Relaxed structures: Fm-3m CaS(100) on Pnnm FeP2(101)

2 cells of CaS(100) on 1 of FeP2(101), with [010] along [10-1]; the film is strained by −1.1% and −1.2% in the plane and +0.6% along its normal. The learned potential PET-MAD placed the film on the substrate, for up to three pairs of terminations. DFT then relaxed up to 6 Å on each side of the interface, with the rest of the substrate held and the rest of the film rigid, and the same atoms of each slab alone.

The interface (14 Ca, 20 Fe, 40 P and 14 S atoms), relaxed in r2SCAN+rVV10:
88
Lattice="5.6158 0 0 0 5.6211 0 0 0 56" pbc="T T F"
P 5.399 3.595 7.406
P 2.589 4.847 7.404
Fe 0.584 5.574 7.748
Fe 3.391 2.865 7.751
P 4.145 0.76 7.888
P 1.336 2.056 7.889
P 4.111 3.536 9.646
P 1.305 4.899 9.643
Fe 4.841 0.008 10.054
Fe 2.03 2.805 10.053
P 2.793 0.748 10.432
P 5.598 2.064 10.433
P 2.808 3.545 11.991
P 0 4.886 11.991
Fe 3.544 0 12.396
Fe 0.736 2.811 12.396
P 1.471 0.735 12.802
P 4.279 2.076 12.802
P 1.499 3.545 14.365
P 4.307 4.886 14.365
Fe 2.235 0 14.771
Fe 5.043 2.811 14.771
P 0.163 0.735 15.176
P 2.971 2.076 15.176
P 0.191 3.545 16.739
P 2.999 4.886 16.739
Fe 0.927 0 17.145
Fe 3.735 2.811 17.145
P 4.47 0.735 17.55
P 1.662 2.076 17.55
P 4.498 3.545 19.113
P 1.69 4.886 19.113
Fe 5.234 0 19.519
Fe 2.426 2.811 19.519
P 3.162 0.735 19.924
P 0.354 2.076 19.924
P 3.19 3.545 21.487
P 0.382 4.886 21.487
Fe 3.925 0 21.893
Fe 1.117 2.811 21.893
P 1.853 0.735 22.298
P 4.661 2.076 22.298
P 1.881 3.545 23.861
P 4.689 4.886 23.861
Fe 2.617 0 24.267
Fe 5.425 2.811 24.267
P 0.557 0.735 24.664
P 3.364 2.078 24.667
P 0.538 3.573 26.222
P 3.347 4.862 26.221
Fe 4.098 2.826 26.645
Fe 1.292 5.609 26.644
P 4.818 0.709 27.044
P 2.002 2.109 27.061
P 4.912 3.578 28.701
P 2.102 4.876 28.699
Fe 0.081 0.021 29.049
P 3.652 0.787 29.054
P 0.839 2.054 29.065
Fe 2.896 2.814 29.086
S 5.529 0.098 31.59
Ca 2.674 0.159 31.629
S 2.738 2.99 31.587
Ca 5.504 2.961 31.613
S 2.73 0.149 34.446
Ca 5.537 0.137 34.428
S 5.542 2.946 34.442
Ca 2.733 2.959 34.425
Ca 2.733 0.144 37.279
S 5.541 0.144 37.279
S 2.733 2.954 37.279
Ca 5.541 2.954 37.279
S 2.733 0.144 40.139
Ca 5.541 0.144 40.139
Ca 2.733 2.954 40.139
S 5.541 2.954 40.139
Ca 2.733 0.144 42.999
S 5.541 0.144 42.999
S 2.733 2.954 42.999
Ca 5.541 2.954 42.999
S 2.735 0.144 45.831
S 5.542 2.954 45.831
Ca 5.543 0.143 45.866
Ca 2.735 2.954 45.866
Ca 2.737 0.142 48.637
Ca 5.545 2.953 48.637
S 5.545 0.144 48.719
S 2.737 2.954 48.719

The strained slab of Fm-3m CaS(100) alone (14 Ca and 14 S atoms), relaxed in r2SCAN+rVV10:
28
Lattice="5.6158 0 0 0 5.6211 0 0 0 30.24" pbc="T T F"
S 5.609 0.206 6.539
S 2.802 3.017 6.539
Ca 2.801 0.206 6.633
Ca 5.61 3.017 6.633
S 2.801 0.207 9.422
Ca 5.609 0.206 9.4
Ca 2.801 3.017 9.4
S 5.609 3.017 9.422
Ca 2.8 0.207 12.261
S 5.607 0.207 12.261
S 2.8 3.018 12.261
Ca 5.607 3.018 12.261
S 2.8 0.207 15.121
Ca 5.607 0.207 15.121
Ca 2.8 3.018 15.121
S 5.607 3.018 15.121
Ca 2.8 0.207 17.982
S 5.607 0.207 17.982
S 2.8 3.018 17.982
Ca 5.607 3.018 17.982
S 2.801 0.207 20.814
Ca 5.61 0.207 20.849
Ca 2.802 3.017 20.849
S 5.609 3.018 20.814
Ca 2.804 0.206 23.619
Ca 5.612 3.017 23.619
S 5.612 0.207 23.701
S 2.804 3.018 23.701
